Relaxed surfaces of Mn4PSi3 (R3)

Miller indices refer to the conventional cell with roughly a = 6.4 Å, c = 7.9 Å. A slab's termination, or an adsorbate's site, needn't be the most stable one. Unless it was free, the lattice is the bulk crystal's, which may come from another functional.

A (10-11) slab (8 Mn, 2 P and 6 Si atoms, net moment 13.5 μB), relaxed in RPBE with the first 8 atoms held:
16
Lattice="4.523 0 0 0.0599 4.5227 0 0 0 22.1418" pbc="T T F"
P 3.772 0.672 5.884
Mn 2.941 2.892 5.885
Si 0.74 3.008 6.787
Mn 1.601 0.672 6.887
Mn 3.914 1.642 8.132
Si 2.971 3.811 8.249
Si 1.566 1.591 9.072
Mn 0.619 3.956 9.23
Mn 2.966 2.838 10.429
P 3.823 0.677 10.563
Mn 1.698 0.571 11.402
Si 0.792 2.915 11.395
Mn 3.905 1.561 12.67
Si 2.949 3.773 12.976
Si 1.628 1.601 13.664
Mn 0.65 3.906 13.751

A (10-11) slab with H added as an adsorbate (1 H, 16 Mn, 4 P and 12 Si atoms, net moment 26.5 μB), relaxed in RPBE with the first 16 atoms held:
33
Lattice="-4.4632 4.5227 0 -4.5829 -4.5227 0 0 0 22.1418" pbc="T T F"
Mn -6.165 -1.63 5.885
P -5.274 0.672 5.884
P -0.751 0.672 5.884
Mn -6.105 2.892 5.885
Si -3.843 -1.514 6.787
Si -3.783 3.008 6.787
Mn -7.445 0.672 6.887
Mn -2.922 0.672 6.887
Mn -5.192 -2.881 8.132
Mn -5.132 1.642 8.132
Si -6.135 -0.711 8.249
Si -1.612 -0.711 8.249
Si -3.016 -2.931 9.072
Si -2.957 1.591 9.072
Mn -3.964 -0.567 9.23
Mn -3.904 3.956 9.23
Mn -6.146 -1.679 10.421
Mn -6.082 2.838 10.432
P -0.711 0.672 10.549
P -5.226 0.681 10.557
Si -3.8 -1.604 11.369
Mn -7.334 0.566 11.448
Mn -2.829 0.566 11.4
Si -3.737 2.921 11.396
Mn -5.187 -2.967 12.631
Mn -5.132 1.559 12.668
Si -6.115 -0.796 12.93
Si -1.596 -0.729 12.972
Si -2.877 1.614 13.642
Si -2.974 -2.896 13.661
Mn -8.419 -0.615 13.737
Mn -3.912 -0.607 13.749
H -7.541 0.515 14.864

A (10-11) slab with H added as an adsorbate (1 H, 16 Mn, 4 P and 12 Si atoms, net moment 26.2 μB), relaxed in RPBE with the first 16 atoms held:
33
Lattice="-4.4632 4.5227 0 -4.5829 -4.5227 0 0 0 22.1418" pbc="T T F"
Mn -6.165 -1.63 5.885
P -5.274 0.672 5.884
P -0.751 0.672 5.884
Mn -6.105 2.892 5.885
Si -3.843 -1.514 6.787
Si -3.783 3.008 6.787
Mn -7.445 0.672 6.887
Mn -2.922 0.672 6.887
Mn -5.192 -2.881 8.132
Mn -5.132 1.642 8.132
Si -6.135 -0.711 8.249
Si -1.612 -0.711 8.249
Si -3.016 -2.931 9.072
Si -2.957 1.591 9.072
Mn -3.964 -0.567 9.23
Mn -3.904 3.956 9.23
Mn -6.144 -1.692 10.422
Mn -6.084 2.84 10.426
P -5.238 0.667 10.546
P -5.267 -3.827 10.585
Si -3.819 -1.616 11.387
Mn -7.349 0.574 11.407
Mn -2.814 0.564 11.413
Si -3.719 2.917 11.396
Mn -5.124 1.544 12.634
Mn -5.2 -2.968 12.73
Si -1.643 -0.839 12.885
Si -6.164 -0.747 12.996
Mn -3.91 -0.604 13.746
Mn -8.492 -0.543 13.722
Si -7.347 1.611 13.657
Si -2.933 1.651 13.663
H -5.183 -3.785 14.209

A (10-11) slab with N added as an adsorbate (16 Mn, 1 N, 4 P and 12 Si atoms, net moment 24.2 μB), relaxed in RPBE with the first 16 atoms held:
33
Lattice="-4.4632 4.5227 0 -4.5829 -4.5227 0 0 0 22.1418" pbc="T T F"
Mn -6.165 -1.63 5.885
P -5.274 0.672 5.884
P -0.751 0.672 5.884
Mn -6.105 2.892 5.885
Si -3.843 -1.514 6.787
Si -3.783 3.008 6.787
Mn -7.445 0.672 6.887
Mn -2.922 0.672 6.887
Mn -5.192 -2.881 8.132
Mn -5.132 1.642 8.132
Si -6.135 -0.711 8.249
Si -1.612 -0.711 8.249
Si -3.016 -2.931 9.072
Si -2.957 1.591 9.072
Mn -3.964 -0.567 9.23
Mn -3.904 3.956 9.23
Mn -6.144 -1.682 10.436
Mn -6.086 2.844 10.422
P -5.221 0.687 10.545
P -0.723 0.67 10.555
Si -3.789 -1.605 11.378
Mn -7.328 0.557 11.392
Si -3.738 2.932 11.375
Mn -2.844 0.58 11.462
Mn -5.186 -2.954 12.637
Mn -5.105 1.579 12.629
Si -1.595 -0.774 12.915
Si -6.075 -0.731 12.995
Si -2.949 -2.844 13.613
Mn -8.423 -0.553 13.739
Mn -3.842 -0.586 13.706
Si -2.831 1.693 13.688
N -3.235 0.432 14.889

A (10-11) slab (16 Mn, 4 P and 12 Si atoms, net moment 27 μB), relaxed in RPBE with the first 16 atoms held:
32
Lattice="-4.4632 4.5227 0 -4.5829 -4.5227 0 0 0 22.1418" pbc="T T F"
Mn -6.165 -1.63 5.885
P -5.274 0.672 5.884
P -0.751 0.672 5.884
Mn -6.105 2.892 5.885
Si -3.843 -1.514 6.787
Si -3.783 3.008 6.787
Mn -7.445 0.672 6.887
Mn -2.922 0.672 6.887
Mn -5.192 -2.881 8.132
Mn -5.132 1.642 8.132
Si -6.135 -0.711 8.249
Si -1.612 -0.711 8.249
Si -3.016 -2.931 9.072
Si -2.957 1.591 9.072
Mn -3.964 -0.567 9.23
Mn -3.904 3.956 9.23
Mn -6.141 -1.686 10.43
Mn -6.081 2.837 10.428
P -5.225 0.676 10.562
P -0.701 0.676 10.563
Si -3.793 -1.61 11.394
Mn -7.35 0.569 11.399
Mn -2.827 0.569 11.4
Si -3.734 2.912 11.394
Mn -5.202 -2.962 12.67
Mn -5.144 1.561 12.669
Si -6.161 -0.75 12.975
Si -1.638 -0.75 12.976
Mn -3.936 -0.621 13.75
Si -7.421 1.595 13.665
Si -2.898 1.598 13.662
Mn -3.878 3.901 13.752
